Relaxed structures from a DFT study of the Σ27 (115)[1-10] symmetric tilt grain boundary in CsCl-type RuAl

They can include metastable forms and reference structures, such as a clean host or a free molecule. Learned potentials proposed many of the starting structures, and made any amorphous part.

One form of the boundary (42 Al and 42 Ru atoms), relaxed in r2SCAN:
84
Lattice="4.2186 0 0 -2.1093 10.9604 0 0 0 24.6071" pbc="T T T"
Al 1.055 3.65 0.119
Ru 1.055 10.134 0.507
Al -1.055 5.656 0.689
Ru 1.055 1.234 1.022
Al 1.055 7.691 1.325
Ru 3.164 3.26 1.568
Al -1.055 9.744 1.903
Ru 1.055 5.282 2.137
Al 3.164 0.807 2.469
Ru -1.055 7.34 2.778
Al 1.055 2.829 2.98
Ru 1.055 9.311 3.377
Al 3.164 4.899 3.565
Ru 1.055 0.347 3.901
Al 1.055 6.926 4.188
Ru 3.164 2.478 4.412
Ru 1.055 4.466 4.969
Al -1.055 8.943 4.953
Al 1.055 10.842 5.373
Ru -1.055 6.536 5.558
Al 1.055 2.056 5.707
Al 3.164 4.19 6.526
Al 1.055 6.029 6.838
Ru 1.055 8.481 6.835
Ru -1.055 10.629 6.868
Ru 3.164 1.79 7.061
Ru -1.055 6.222 8.159
Al 1.055 1.621 8.317
Ru 1.055 4.064 8.411
Al 1.055 10.556 8.43
Al -1.055 8.677 8.65
Ru 3.164 2.066 9.542
Al 1.055 6.504 9.555
Ru -1.055 10.9 9.981
Al 3.164 4.522 10.078
Ru 1.055 8.918 10.364
Al 1.055 2.475 10.856
Ru -1.055 6.977 10.922
Al 3.164 0.363 11.403
Ru 1.055 4.896 11.553
Al -1.055 9.327 11.921
Ru 3.164 2.879 12.204
Al 1.055 7.31 12.423
Ru 1.055 0.826 12.81
Al 3.164 5.305 12.993
Ru 1.055 9.726 13.326
Al 1.055 3.27 13.629
Ru -1.055 7.701 13.871
Al 3.164 1.217 14.207
Ru 1.055 5.679 14.44
Al -1.055 10.154 14.773
Ru 3.164 3.621 15.081
Al 1.055 8.131 15.284
Ru 1.055 1.65 15.68
Al -1.055 6.062 15.869
Ru 1.055 10.613 16.205
Al 1.055 4.034 16.492
Ru -1.055 8.482 16.716
Al 3.164 2.017 17.256
Ru 1.055 6.494 17.273
Al 1.055 0.118 17.677
Ru 3.164 4.424 17.862
Al 1.055 8.905 18.01
Al -1.055 6.77 18.829
Ru 1.055 2.479 19.139
Al 1.055 4.931 19.142
Ru 3.164 0.331 19.171
Ru -1.055 9.17 19.365
Ru 3.164 4.739 20.463
Al 1.055 9.339 20.621
Al 1.055 0.404 20.734
Ru 1.055 6.897 20.714
Al 3.164 2.283 20.954
Ru -1.055 8.895 21.845
Al 1.055 4.457 21.859
Ru 3.164 0.06 22.284
Al -1.055 6.438 22.381
Ru 1.055 2.042 22.668
Ru 3.164 3.984 23.226
Al 1.055 8.486 23.16
Al -1.055 10.597 23.707
Ru 1.055 6.065 23.856
Al 3.164 1.633 24.225
Ru -1.055 8.082 24.508

One form of the boundary (82 Al and 82 Ru atoms), relaxed in r2SCAN:
164
Lattice="8.4373 0 0 -2.1093 10.9604 0 0 0 24.2298" pbc="T T T"
Al 2.11 1.954 0.138
Al 6.326 1.956 0.139
Ru 2.108 8.464 0.393
Ru 6.329 8.46 0.386
Al 0.001 3.981 0.674
Al 4.217 3.971 0.667
Ru 0 10.483 0.979
Ru 4.218 10.482 0.979
Al 2.107 6.017 1.243
Al 6.33 6.02 1.246
Ru 0.001 1.594 1.594
Ru 4.218 1.589 1.593
Al -0.001 8.059 1.778
Al 4.219 8.058 1.776
Ru 2.109 3.571 2.174
Ru 6.328 3.57 2.179
Al 2.112 10.088 2.416
Al 6.325 10.091 2.413
Ru 4.219 5.534 2.634
Ru 0 5.551 2.635
Al 2.111 1.17 2.96
Al 6.327 1.16 2.957
Ru 2.112 7.696 3.219
Ru 6.324 7.701 3.218
Al -0.001 3.244 3.77
Al 4.22 3.215 3.76
Ru 0 9.67 3.945
Ru 4.218 9.651 3.971
Al 2.11 5.214 4.106
Al 6.328 5.22 4.109
Ru 0.002 0.806 4.337
Ru 4.217 0.791 4.344
Al -0.003 7.237 4.331
Al 4.22 7.196 4.318
Al 2.101 0.509 5.611
Al 6.337 0.523 5.601
Ru 2.095 2.974 5.611
Ru 6.342 2.987 5.619
Ru 4.216 5.047 5.606
Ru 0.003 5.111 5.589
Al 2.103 9.337 5.591
Al 6.334 9.351 5.59
Ru 4.219 7.473 6.646
Al -0.001 7.357 6.803
Ru -0.009 0.881 6.889
Ru 4.229 0.865 6.874
Al 2.104 5.357 7.019
Al 6.334 5.365 7.013
Ru -0.001 9.748 7.331
Ru 4.219 9.849 7.383
Al 0 3.34 7.464
Al 4.217 3.306 7.455
Ru 2.164 7.834 7.936
Ru 6.273 7.836 7.937
Al 2.114 1.32 8.227
Al 6.324 1.385 8.241
Ru 0 5.719 8.533
Ru 4.219 5.717 8.47
Al 2.091 10.232 8.839
Al 6.346 10.231 8.843
Ru 2.13 3.741 8.997
Ru 6.305 3.764 9.008
Al -0.001 8.195 9.446
Al 4.22 8.205 9.446
Ru 0.005 1.745 9.613
Ru 4.214 1.73 9.622
Al 2.108 6.164 9.943
Al 6.33 6.177 9.947
Ru -0.001 10.64 10.243
Ru 4.219 10.642 10.232
Al 0.003 4.128 10.502
Al 4.215 4.116 10.523
Ru 2.108 8.609 10.814
Ru 6.33 8.612 10.82
Al 2.109 2.114 11.06
Al 6.328 2.113 11.057
Ru 0.001 6.568 11.395
Ru 4.218 6.567 11.373
Al -0.002 0.081 11.666
Al 4.22 0.075 11.666
Ru 2.109 4.536 11.915
Ru 6.329 4.534 11.91
Al 0.002 9.004 12.254
Al 4.217 9.006 12.253
Ru -0.001 2.5 12.501
Ru 4.22 2.496 12.507
Al 2.111 6.99 12.782
Al 6.327 6.979 12.789
Ru 2.109 0.478 13.094
Ru 6.328 0.477 13.094
Al -0.002 4.941 13.361
Al 4.221 4.943 13.357
Ru 2.11 9.371 13.708
Ru 6.327 9.366 13.709
Al 2.109 2.902 13.891
Al 6.329 2.901 13.893
Ru 0 7.391 14.294
Ru 4.219 7.39 14.289
Al 0.003 0.87 14.528
Al 4.216 0.872 14.531
Ru 2.109 5.427 14.748
Ru 6.328 5.409 14.75
Al 0.001 9.801 15.072
Al 4.217 9.79 15.075
Ru 0.004 3.26 15.333
Ru 4.216 3.264 15.334
Al 2.108 7.745 15.875
Al 6.329 7.716 15.885
Ru 2.11 1.31 16.086
Ru 6.328 1.29 16.06
Al 0 5.741 16.224
Al 4.218 5.746 16.22
Al 6.331 3.724 16.446
Al 2.108 3.765 16.433
Ru 2.111 10.169 16.459
Ru 6.326 10.154 16.452
Al -0.006 1.61 17.705
Al 4.225 1.624 17.706
Ru 6.325 5.85 17.704
Ru 2.112 5.913 17.721
Ru -0.014 7.973 17.734
Ru 4.233 7.986 17.726
Al -0.009 10.437 17.716
Al 4.226 10.452 17.726
Ru 2.109 3.488 18.761
Al 6.328 3.603 18.918
Ru 2.099 10.095 18.989
Ru 6.337 10.08 19.004
Al -0.006 5.595 19.128
Al 4.224 5.604 19.133
Ru 6.329 1.212 19.446
Ru 2.109 1.112 19.498
Al 6.328 7.62 19.579
Al 2.111 7.655 19.57
Ru 0.055 3.125 20.052
Ru 4.164 3.127 20.051
Al 4.214 9.641 20.341
Al 0.004 9.576 20.356
Ru 2.109 5.243 20.585
Ru 6.328 5.241 20.648
Al -0.018 0.729 20.958
Al 4.237 0.728 20.954
Ru 0.023 7.196 21.122
Ru 4.198 7.219 21.112
Al 2.108 2.755 21.56
Al 6.329 2.766 21.561
Ru 2.114 9.23 21.737
Ru 6.323 9.215 21.728
Al -0.002 4.783 22.062
Al 4.22 4.796 22.058
Ru 2.109 0.318 22.347
Ru 6.328 0.32 22.358
Al 2.113 6.844 22.638
Al 6.325 6.833 22.617
Ru -0.002 2.349 22.935
Ru 4.22 2.351 22.929
Al 0 8.847 23.172
Al 4.219 8.847 23.175
Ru 2.11 4.393 23.488
Ru 6.327 4.393 23.51
Al 2.108 10.885 23.781
Al 6.33 10.879 23.781
Ru -0.001 6.426 24.025
Ru 4.219 6.424 24.029

One form of the boundary (82 Al and 82 Ru atoms), relaxed in r2SCAN:
164
Lattice="8.4373 0 0 -2.1093 10.9604 0 0 0 24.1275" pbc="T T T"
Ru 2.169 9.213 0.131
Ru 6.386 9.197 0.114
Al 0.035 4.782 0.408
Al 4.295 4.785 0.407
Ru 2.174 0.3 0.727
Ru 6.382 0.321 0.729
Al 2.167 6.816 1.005
Al 6.387 6.777 0.952
Ru 0.064 2.348 1.312
Ru 4.291 2.348 1.273
Al 0.07 8.828 1.557
Al 4.301 8.858 1.573
Ru 2.16 4.357 1.852
Ru 6.395 4.374 1.873
Al -2.056 10.87 2.151
Al 2.165 10.884 2.163
Ru 0.056 6.401 2.389
Ru 4.283 6.419 2.404
Al 2.168 1.918 2.706
Al 6.385 1.947 2.735
Ru 2.208 8.435 3.023
Ru 6.414 8.437 2.994
Al 4.275 3.971 3.248
Al 0.05 4 3.332
Ru 0.056 10.448 3.587
Ru 4.266 10.47 3.592
Al 2.138 5.94 3.813
Al 6.406 6.019 3.854
Ru 0.057 1.572 4.181
Ru 4.257 1.599 4.184
Al 0.081 8.029 4.352
Al 4.402 8.052 4.399
Ru 2.16 3.506 4.732
Ru 6.374 3.58 4.77
Al 6.372 10.04 5
Al 2.135 10.106 5.026
Ru 4.27 5.562 5.205
Ru 0.033 5.632 5.34
Al 6.359 1.179 5.539
Al 2.138 1.093 5.55
Ru 2.206 7.656 5.709
Ru 6.647 7.671 5.989
Al 0.007 3.209 6.326
Al 4.271 3.25 6.362
Ru 4.245 9.676 6.535
Al 2.166 5.021 6.624
Al 6.317 5.187 6.729
Ru 0.015 9.494 6.659
Ru 0.012 0.764 6.909
Ru 4.232 0.818 6.914
Al 4.436 7.251 6.899
Ru 1.94 7.122 7.937
Ru 0.032 5.138 8.078
Al 2.102 0.485 8.173
Al 6.317 0.551 8.188
Ru 2.071 2.919 8.203
Ru 6.305 3.024 8.188
Ru 4.155 5.146 8.169
Al 6.223 9.427 8.296
Al 2.114 9.601 8.34
Al -0.336 7.51 8.877
Al 4.12 7.408 9.37
Ru -0.025 0.935 9.452
Ru 4.182 0.965 9.462
Al 6.293 5.351 9.569
Al 2.076 5.219 9.66
Ru -0.064 9.801 9.914
Ru 4.175 9.833 9.928
Al -0.058 3.391 9.993
Al 4.185 3.381 10.036
Ru 1.94 7.829 10.422
Ru 6.255 7.828 10.488
Al 2.062 1.32 10.801
Al 6.287 1.348 10.801
Ru -0.057 5.797 10.978
Ru 4.171 5.721 11.1
Al 2.054 10.237 11.367
Al 6.274 10.232 11.386
Ru 2.048 3.707 11.601
Ru 6.278 3.745 11.561
Al 4.127 8.216 11.947
Al -0.093 8.202 11.951
Ru 4.159 1.747 12.195
Ru -0.058 1.763 12.178
Al 2.033 6.175 12.471
Al 6.293 6.178 12.472
Ru -0.054 10.64 12.792
Ru 4.154 10.661 12.791
Al -0.059 4.183 13.016
Al 4.161 4.144 13.069
Ru 2.037 8.613 13.337
Ru 6.264 8.612 13.376
Al 2.027 2.103 13.637
Al 6.258 2.132 13.621
Ru -0.067 6.586 13.937
Ru 4.168 6.603 13.915
Al 4.163 0.076 14.227
Al 8.384 0.091 14.215
Ru 2.045 4.542 14.468
Ru 6.272 4.559 14.453
Al -0.057 9.013 14.798
Al 4.16 9.042 14.77
Ru -0.086 2.523 15.058
Ru 4.12 2.526 15.087
Al 2.053 6.989 15.312
Al 6.278 6.96 15.396
Ru 2.062 0.491 15.656
Ru 6.272 0.512 15.651
Al -0.078 4.941 15.918
Al 4.19 5.02 15.876
Ru 2.071 9.362 16.247
Ru 6.271 9.388 16.245
Al 6.246 2.931 16.416
Al 1.926 2.908 16.463
Ru -0.046 7.381 16.834
Ru 4.168 7.454 16.796
Al -0.044 0.921 17.064
Al 4.193 0.854 17.09
Ru 2.058 5.398 17.269
Ru 6.295 5.328 17.403
Al -0.031 9.781 17.602
Al 4.19 9.868 17.614
Ru 4.122 3.305 17.773
Ru -0.319 3.289 18.052
Al 2.057 7.711 18.426
Al 6.321 7.751 18.389
Ru 2.083 1.284 18.598
Ru 6.313 1.467 18.723
Al 4.162 5.939 18.687
Al 0.011 5.773 18.792
Al 1.892 3.71 18.963
Ru 2.096 10.143 18.978
Ru 6.316 10.197 18.973
Ru 4.388 3.839 20.001
Ru 6.296 5.823 20.142
Ru 2.173 5.814 20.233
Al 4.226 10.476 20.237
Ru 0.023 7.937 20.252
Ru 4.257 8.042 20.267
Al 0.011 10.409 20.251
Al 4.214 1.36 20.404
Al 0.105 1.534 20.359
Al 6.664 3.451 20.94
Al 2.208 3.552 21.433
Ru 2.146 9.996 21.525
Ru 6.353 10.025 21.516
Al 0.035 5.609 21.633
Al 4.252 5.741 21.724
Ru 2.153 1.128 21.992
Ru 6.392 1.159 21.978
Al 2.143 7.579 22.099
Al 6.386 7.569 22.056
Ru 4.388 3.132 22.485
Ru 0.073 3.132 22.552
Al 0.041 9.613 22.864
Al 4.266 9.64 22.865
Ru 6.385 5.163 23.042
Ru 2.157 5.239 23.164
Al 4.274 0.723 23.43
Al 0.054 0.728 23.45
Ru 0.05 7.216 23.624
Ru 4.28 7.253 23.664
Al 2.201 2.745 24.011
Al 6.421 2.759 24.014

One form of the boundary (42 Al and 42 Ru atoms), relaxed in r2SCAN:
84
Lattice="4.2186 0 0 -2.1093 10.9604 0 0 0 24.7369" pbc="T T T"
Ru 1.216 6.758 0.175
Al 3.294 2.277 0.449
Ru -0.922 8.802 0.742
Al 1.217 4.298 1.016
Ru 1.173 10.823 1.353
Al -0.86 6.342 1.577
Ru 1.183 1.873 1.929
Al 1.169 8.415 2.174
Ru 3.316 3.898 2.469
Al -0.954 10.411 2.756
Ru 1.279 5.95 2.988
Al 3.274 1.506 3.349
Ru -0.943 7.971 3.61
Al 1.184 3.549 3.855
Ru 1.116 10.082 4.315
Al -0.674 5.521 4.388
Al 1.164 7.556 4.842
Ru 1.139 1.169 4.878
Ru 3.202 3.08 5.436
Al -1.031 9.732 5.474
Ru 1.67 5.284 5.871
Ru 3.169 0.801 6.842
Ru 1.069 2.706 6.809
Al 1.023 9.264 6.828
Al -1.131 7.092 7.056
Al 0.687 4.991 7.967
Ru -1.114 9.566 7.965
Al 3.065 3.028 8.313
Ru 0.94 7.436 8.431
Al 0.946 0.985 8.732
Ru 2.891 5.473 9.119
Al 0.965 9.903 9.434
Ru 0.916 3.344 9.705
Al -1.167 7.906 9.948
Ru 3.035 1.35 10.219
Al 0.834 5.841 10.576
Ru -1.166 10.348 10.814
Al 3.012 3.801 11.125
Ru 0.925 8.278 11.386
Al 0.921 1.767 11.709
Ru 2.991 6.252 11.966
Al 0.938 10.692 12.271
Ru 0.893 4.203 12.543
Al -1.184 8.684 12.817
Ru 3.032 2.159 13.11
Al 0.893 6.663 13.384
Ru 0.936 0.137 13.721
Al 2.969 4.619 13.945
Ru 0.927 9.087 14.297
Al 0.94 2.545 14.542
Ru -1.206 7.062 14.838
Al 3.063 0.55 15.124
Ru 0.83 5.01 15.357
Al -1.164 9.455 15.717
Ru 3.052 2.989 15.979
Al 0.925 7.411 16.224
Ru 0.994 0.878 16.683
Al 2.783 5.439 16.756
Al 0.945 3.404 17.211
Ru 0.97 9.791 17.246
Al 3.14 1.229 17.843
Ru -1.092 7.88 17.805
Ru 0.439 5.676 18.239
Al 1.086 1.696 19.197
Ru 1.04 8.255 19.177
Ru -1.06 10.16 19.211
Al 3.24 3.868 19.425
Ru 3.223 1.394 20.334
Al 1.423 5.969 20.336
Al -0.956 7.933 20.682
Ru 1.169 3.525 20.799
Al 1.163 9.975 21.1
Ru -0.782 5.487 21.488
Al 1.145 1.057 21.803
Ru 1.193 7.616 22.073
Al 3.276 3.054 22.316
Ru -0.925 9.61 22.588
Al 1.275 5.12 22.944
Ru 3.276 0.613 23.183
Al -0.903 7.16 23.493
Ru 1.184 2.683 23.754
Al 1.188 9.193 24.078
Ru -0.882 4.708 24.335
Al 1.171 0.268 24.639

One form of the boundary (42 Al and 42 Ru atoms), relaxed in r2SCAN:
84
Lattice="4.2186 0 0 -2.1093 10.9604 0 0 0 24.736" pbc="T T T"
Ru -0.162 1.278 0.146
Al -0.13 7.757 0.42
Ru 1.977 3.322 0.713
Al 1.947 9.778 0.987
Ru -0.119 5.343 1.324
Al 1.914 0.862 1.548
Ru 1.981 7.354 1.9
Al -0.115 2.935 2.145
Ru -0.152 9.378 2.44
Al 2.008 4.931 2.727
Ru 3.994 0.47 2.959
Al -0.11 6.986 3.32
Ru 1.998 2.491 3.582
Al 1.98 9.03 3.826
Ru -0.061 4.603 4.286
Al 1.728 0.041 4.359
Al -0.11 2.076 4.814
Ru 2.025 6.65 4.848
Al 2.085 4.252 5.445
Ru -0.037 8.56 5.407
Ru 1.493 10.765 5.842
Al 0.031 3.784 6.799
Ru -0.005 6.281 6.814
Ru 2.095 8.185 6.78
Al 2.185 1.613 7.027
Ru 2.168 4.085 7.936
Al -1.74 10.471 7.937
Al 0.099 8.507 8.284
Ru 0.114 1.955 8.401
Al 2.218 6.465 8.702
Ru 0.274 10.953 9.09
Al 0.09 4.423 9.405
Ru 2.248 8.824 9.676
Al 2.221 2.426 9.918
Ru 0.13 6.83 10.19
Al 0.221 0.36 10.546
Ru 2.221 4.867 10.785
Al 0.152 9.28 11.095
Ru 0.129 2.797 11.356
Al 2.243 7.247 11.68
Ru 2.283 0.771 11.937
Al 0.116 5.212 12.242
Ru 2.271 9.683 12.514
Al 2.239 3.203 12.788
Ru 0.133 7.639 13.081
Al 0.162 1.182 13.355
Ru 2.228 5.617 13.692
Al 0.195 10.098 13.916
Ru 0.128 3.607 14.268
Al 2.224 8.025 14.513
Ru 2.261 1.582 14.808
Al 0.101 6.029 15.095
Ru -1.885 10.49 15.327
Al 2.219 3.974 15.688
Ru 0.112 8.469 15.95
Al 0.13 1.931 16.194
Ru 2.17 6.358 16.654
Al 0.381 10.92 16.727
Ru 0.085 4.31 17.216
Al 2.219 8.884 17.182
Ru 2.147 2.4 17.775
Al 0.024 6.708 17.813
Ru 0.617 0.195 18.21
Ru 0.014 2.775 19.148
Ru 2.114 4.68 19.182
Al 2.078 7.176 19.167
Al -0.076 9.347 19.395
Al 3.85 0.49 20.305
Ru -0.059 6.875 20.304
Al 2.01 2.453 20.652
Ru 1.995 9.006 20.769
Al -0.109 4.495 21.07
Ru 1.836 0.007 21.458
Al 2.019 6.538 21.773
Ru -0.139 2.136 22.044
Al -0.112 8.535 22.286
Ru 1.98 4.13 22.558
Al 1.888 10.6 22.914
Ru -0.112 6.093 23.153
Al 1.957 1.68 23.463
Ru 1.98 8.163 23.724
Al -0.134 3.714 24.048
Ru -0.173 10.189 24.305
Al 1.993 5.748 24.61

One form of the boundary (86 Al and 86 Ru atoms), relaxed in r2SCAN:
172
Lattice="8.4373 0 0 2.1093 10.9604 0 0 0 25.5386" pbc="T T T"
Al 3.156 1.03 0.014
Al 7.391 1.03 0.004
Ru 3.166 7.49 0.23
Ru 7.379 7.513 0.261
Al 1.06 3.058 0.574
Al 5.269 3.063 0.583
Ru 5.28 9.537 0.812
Ru 9.485 9.546 0.814
Al 3.17 5.063 1.118
Al 7.377 5.083 1.137
Ru 1.053 0.614 1.431
Ru 5.275 0.617 1.402
Al 5.271 7.096 1.703
Al 9.493 7.113 1.693
Ru 3.167 2.686 2.041
Ru 7.381 2.688 2.039
Al 3.164 9.079 2.159
Al 7.383 9.149 2.24
Ru 1.056 4.688 2.612
Ru 5.273 4.673 2.641
Al 3.206 0.233 2.814
Al 7.341 0.235 2.819
Ru 3.158 6.623 3.115
Ru 7.388 6.651 3.12
Al 5.273 2.248 3.392
Al 1.055 2.308 3.403
Ru 5.252 8.815 3.671
Ru 9.513 8.816 3.673
Al 3.176 4.299 4.2
Al 7.372 4.312 4.191
Ru 3.165 10.734 4.224
Ru 7.384 10.762 4.388
Al 5.277 6.325 4.61
Al 9.489 6.306 4.602
Ru 3.118 1.862 4.796
Ru 7.428 1.875 4.797
Al 3.166 8.291 4.828
Al 7.38 8.311 4.835
Ru 1.052 1.215 6.082
Al 5.273 1.55 6.082
Ru 1.056 3.76 6.082
Ru 5.275 3.989 6.082
Ru 3.141 6.094 6.082
Ru 7.406 6.098 6.082
Al 5.33 10.317 6.082
Al 9.434 10.329 6.082
Al 3.166 8.291 7.336
Al 7.38 8.311 7.329
Ru 3.118 1.862 7.368
Ru 7.428 1.875 7.367
Al 5.277 6.325 7.553
Al 9.489 6.306 7.562
Ru 7.384 10.762 7.776
Ru 3.165 10.734 7.94
Al 3.176 4.299 7.964
Al 7.372 4.312 7.973
Ru 5.252 8.815 8.493
Ru 9.513 8.816 8.491
Al 5.273 2.248 8.772
Al 1.055 2.308 8.761
Ru 3.158 6.623 9.049
Ru 7.388 6.651 9.044
Al 3.206 0.233 9.35
Al 7.341 0.235 9.345
Ru 5.273 4.673 9.523
Ru 1.056 4.688 9.552
Al 7.383 9.149 9.924
Al 3.164 9.079 10.005
Ru 3.167 2.686 10.123
Ru 7.381 2.688 10.125
Al 5.271 7.096 10.461
Al 9.493 7.113 10.471
Ru 1.053 0.614 10.733
Ru 5.275 0.617 10.761
Al 3.17 5.063 11.046
Al 7.377 5.083 11.027
Ru 5.28 9.537 11.352
Ru 9.485 9.546 11.35
Al 1.06 3.058 11.59
Al 5.269 3.063 11.581
Ru 3.166 7.49 11.934
Ru 7.379 7.513 11.903
Al 3.156 1.03 12.15
Al 7.391 1.03 12.16
Ru 1.055 5.48 12.467
Ru 5.273 5.48 12.467
Al 3.156 9.931 12.773
Al 7.391 9.93 12.783
Ru 3.168 3.447 13.03
Ru 7.38 3.471 13
Al 9.486 7.903 13.344
Al 5.277 7.898 13.353
Ru 1.061 1.414 13.583
Ru 5.266 1.424 13.581
Al 3.17 5.878 13.907
Al 7.376 5.898 13.887
Ru 5.272 10.344 14.172
Ru 9.494 10.346 14.2
Al 1.054 3.847 14.462
Al 5.275 3.864 14.473
Ru 3.166 8.272 14.809
Ru 7.38 8.274 14.81
Al 7.383 1.882 14.928
Al 3.164 1.811 15.009
Ru 5.274 6.288 15.41
Ru 9.491 6.272 15.381
Al 3.206 10.726 15.589
Al 7.34 10.728 15.584
Ru 3.159 4.31 15.89
Ru 7.388 4.338 15.884
Al 5.273 8.713 16.161
Al 9.492 8.652 16.172
Ru 1.034 2.145 16.442
Ru 5.295 2.146 16.44
Ru 7.382 0.227 16.994
Al 3.175 6.648 16.961
Al 7.37 6.662 16.969
Ru 3.163 0.198 17.157
Al 5.27 4.636 17.38
Al 1.058 4.654 17.371
Al 3.166 2.649 17.604
Al 7.381 2.669 17.597
Ru 3.119 9.085 17.566
Ru 7.428 9.098 17.565
Al 1.113 0.632 18.851
Al 5.216 0.643 18.851
Ru 3.141 4.863 18.851
Ru 7.406 4.866 18.851
Ru 5.271 6.971 18.851
Ru 9.49 7.2 18.851
Al 5.274 9.411 18.851
Ru 9.495 9.746 18.851
Al 3.166 2.649 20.099
Al 7.381 2.669 20.105
Ru 3.119 9.085 20.137
Ru 7.428 9.098 20.138
Al 5.27 4.636 20.323
Al 1.058 4.654 20.332
Ru 3.163 0.198 20.545
Ru 7.382 0.227 20.709
Al 3.175 6.648 20.742
Al 7.37 6.662 20.733
Ru 1.034 2.145 21.26
Ru 5.295 2.146 21.262
Al 5.273 8.713 21.542
Al 9.492 8.652 21.53
Ru 3.159 4.31 21.813
Ru 7.388 4.338 21.819
Al 3.206 10.726 22.114
Al 7.34 10.728 22.119
Ru 5.274 6.288 22.292
Ru 9.491 6.272 22.321
Al 3.164 1.811 22.693
Al 7.383 1.882 22.774
Ru 3.166 8.272 22.894
Ru 7.38 8.274 22.893
Al 1.054 3.847 23.24
Al 5.275 3.864 23.23
Ru 5.272 10.344 23.531
Ru 9.494 10.346 23.503
Al 3.17 5.878 23.796
Al 7.376 5.898 23.815
Ru 1.061 1.414 24.119
Ru 5.266 1.424 24.122
Al 5.277 7.898 24.35
Al 9.486 7.903 24.359
Ru 3.168 3.447 24.673
Ru 7.38 3.471 24.703
Al 3.156 9.931 24.929
Al 7.391 9.93 24.92
Ru 1.055 5.48 25.236
Ru 5.273 5.48 25.236

The cleaved cell (42 Al and 42 Ru atoms, net moment 3.7 μB), relaxed in r2SCAN with forces of up to 0.15 eV/Å left:
84
Lattice="4.2186 0 0 -2.1093 10.9604 0 0 0 37.6071" pbc="T T F"
Al 1.056 1.726 6.774
Al 1.056 10.691 7.38
Ru 1.056 4.077 7.587
Al -1.053 8.583 7.937
Ru 3.166 2.123 7.97
Al 1.056 6.453 8.412
Ru 1.056 0.014 8.569
Al 3.166 4.438 8.979
Ru 1.056 8.896 9.078
Al 1.056 2.429 9.521
Ru -1.053 6.854 9.709
Al 3.166 0.423 10.038
Ru 1.056 4.843 10.374
Al -1.053 9.333 10.611
Ru 3.166 2.809 10.949
Al 1.056 7.29 11.167
Ru 1.056 0.804 11.499
Al 3.166 5.24 11.792
Ru 1.056 9.732 12.026
Al 1.056 3.228 12.373
Ru -1.053 7.689 12.589
Al 3.166 1.189 12.934
Ru 1.056 5.658 13.194
Al -1.053 10.134 13.485
Ru 3.166 3.592 13.822
Al 1.056 8.126 13.999
Ru 1.056 1.615 14.403
Al -1.053 6.053 14.6
Ru 1.056 10.594 14.93
Al 1.056 4.003 15.233
Ru -1.053 8.468 15.438
Al 3.166 1.998 15.988
Ru 1.056 6.482 16.003
Al 1.056 0.096 16.404
Ru 3.166 4.414 16.59
Al 1.056 8.888 16.738
Al -1.053 6.756 17.563
Ru 1.056 2.463 17.842
Ru 3.166 0.31 17.896
Al 1.056 4.92 17.877
Ru -1.053 9.152 18.095
Ru 3.166 4.719 19.195
Al 1.056 9.319 19.353
Al 1.056 0.389 19.458
Ru 1.056 6.875 19.476
Al 3.166 2.265 19.667
Al 1.056 4.429 20.591
Ru -1.053 8.873 20.582
Ru 3.166 0.054 21.005
Al -1.053 6.41 21.125
Ru 1.056 2.02 21.407
Al 1.056 8.44 21.884
Ru 3.166 3.944 21.961
Al -1.053 10.577 22.438
Ru 1.056 6.017 22.593
Al 3.166 1.609 22.968
Ru -1.053 8.043 23.245
Al 1.056 3.62 23.482
Ru 1.056 10.103 23.823
Al -1.053 5.612 24.035
Ru 1.056 1.213 24.375
Al 1.056 7.634 24.652
Ru 3.166 3.234 24.939
Al -1.053 9.706 25.215
Ru 1.056 5.239 25.508
Al 3.166 0.789 25.772
Ru -1.053 7.246 26.121
Al 1.056 2.842 26.382
Ru 1.056 9.272 26.642
Al 3.166 4.825 26.96
Ru 1.056 0.388 27.187
Al 1.056 6.888 27.534
Ru 3.166 2.404 27.79
Al -1.053 8.925 28.033
Ru 1.056 4.488 28.488
Al 1.056 10.915 28.476
Al 1.056 2.077 29.148
Ru -1.053 6.47 29.074
Ru 1.056 8.647 29.654
Al 3.166 3.903 29.762
Ru -1.053 10.685 30.092
Al 1.056 6.207 30.344
Ru 3.166 1.246 30.491
Ru -1.053 8.276 30.833
